Relaxed surfaces of CaMoTeO6 (P-421m)

Miller indices refer to the conventional cell with roughly a = 5.3 Å, c = 9.1 Å. A slab's termination, or an adsorbate's site, needn't be the most stable one. Unless it was free, the lattice is the bulk crystal's, which may come from another functional.

A (001) slab (4 Ca, 4 Mo, 24 O and 4 Te atoms), relaxed in r2SCAN:
36
Lattice="5.3521 0 0 0 5.3521 0 0 0 31.8671" pbc="T T F"
O 3.636 0.96 7.523
O 1.716 4.392 7.523
Mo 2.676 0 8.553
Te 0 2.676 9.035
O 1.517 1.159 9.475
O 3.835 4.193 9.475
O 4.348 1.672 10.244
O 1.004 3.68 10.244
Ca 0 0 11.396
Ca 2.676 2.676 11.396
O 1.672 1.004 12.552
O 3.68 4.348 12.552
O 4.205 1.529 13.305
O 1.147 3.823 13.305
Te 2.676 0 13.766
Mo 0 2.676 14.234
O 0.957 1.719 15.283
O 4.395 3.633 15.283
O 3.633 0.957 16.584
O 1.719 4.395 16.584
Mo 2.676 0 17.633
Te 0 2.676 18.101
O 1.529 1.147 18.563
O 3.823 4.205 18.563
O 4.348 1.672 19.315
O 1.004 3.68 19.315
Ca 0 0 20.471
Ca 2.676 2.676 20.471
O 1.672 1.004 21.623
O 3.68 4.348 21.623
O 4.193 1.517 22.392
O 1.159 3.835 22.392
Te 2.676 0 22.832
Mo 0 2.676 23.314
O 0.96 1.716 24.344
O 4.392 3.636 24.344

A (101) slab (6 Ca, 6 Mo, 36 O and 6 Te atoms), relaxed in r2SCAN:
54
Lattice="5.3521 0 0 0 10.534 0 0 0 29.451" pbc="T T F"
O 1.216 4.333 7.435
Te 2.514 3.108 7.815
O 4.632 1.149 8.511
O 3.615 4.121 8.914
Ca 0.082 5.563 8.947
O 1.732 7.132 9.11
O 1.648 2.396 9.409
Mo 0.169 1.273 9.968
O 3.472 9.131 10.105
O 0.747 10.255 10.383
Mo 2.693 7.662 10.491
O 4.009 6.321 10.85
O 0.89 4.974 11
O 4.365 1.875 11.218
Ca 2.784 3.692 11.157
O 1.707 7.898 11.906
O 1.655 1.835 12.074
Te 5.326 5.814 12.402
Te 2.561 0.252 12.515
O 4.184 4.376 12.828
O 4.398 8.73 13.123
Ca 5.32 2.486 13.499
O 1.474 4.553 13.59
O 3.642 0.972 13.855
O 1.211 10.426 13.943
Mo 5.349 9.038 14.513
O 3.481 6.36 14.655
O 0.805 7.566 14.796
Mo 2.673 4.888 14.938
O 3.887 3.501 15.508
O 0.966 2.421 15.596
O 4.15 9.374 15.861
Ca 2.644 0.907 15.952
O 1.722 5.197 16.328
O 1.508 9.551 16.623
Te 5.237 3.141 16.936
Te 2.65 8.113 17.049
O 4.331 1.557 17.377
O 4.383 6.029 17.545
O 1.689 1.518 18.233
Ca 0.108 10.235 18.294
O 3.566 8.953 18.45
O 1.333 7.606 18.601
Mo 0.017 6.265 18.96
O 3.423 3.672 19.068
O 0.796 4.796 19.346
Mo 2.845 2.12 19.483
O 4.324 0.997 20.042
O 4.408 6.795 20.341
Ca 2.759 8.364 20.504
O 0.939 9.806 20.537
O 1.956 2.243 20.94
Te 5.19 0.285 21.636
O 3.892 9.594 22.016

A (100) slab (4 Ca, 4 Mo, 24 O and 4 Te atoms), relaxed in r2SCAN with the first 12 atoms held:
36
Lattice="5.3521 0 0 0 9.0731 0 0 0 25.3422" pbc="T T F"
Ca 0 0 11.333
Mo 2.676 2.838 11.333
Te 2.676 6.703 11.333
O 1.719 3.887 12.29
O 3.68 7.915 12.337
O 3.823 1.907 12.48
O 1.147 7.166 12.862
O 1.004 1.158 13.005
O 4.396 5.186 13.053
Ca 2.676 0 14.009
Te 0 2.37 14.009
Mo 0 6.235 14.009
O 1.3 1.199 7.615
O 4.506 5.061 7.637
O 0.97 7.191 7.759
Ca 2.636 8.653 8.445
Te 0.273 2.256 8.684
Mo 0.013 6.067 8.718
O 4.393 0.998 9.341
O 1.059 5.028 9.657
O 4.093 7.045 9.774
O 1.453 1.869 10.255
O 3.661 3.827 10.361
O 1.69 7.964 10.379
O 4.366 1.109 14.963
O 0.985 5.246 14.981
O 4.129 7.204 15.088
O 1.417 2.028 15.568
O 3.735 4.045 15.685
O 1.717 8.075 16.002
Mo 2.689 3.006 16.624
Te 2.95 6.817 16.659
Ca 5.313 0.42 16.898
O 3.646 1.882 17.584
O 1.83 4.012 17.705
O 3.976 7.874 17.727
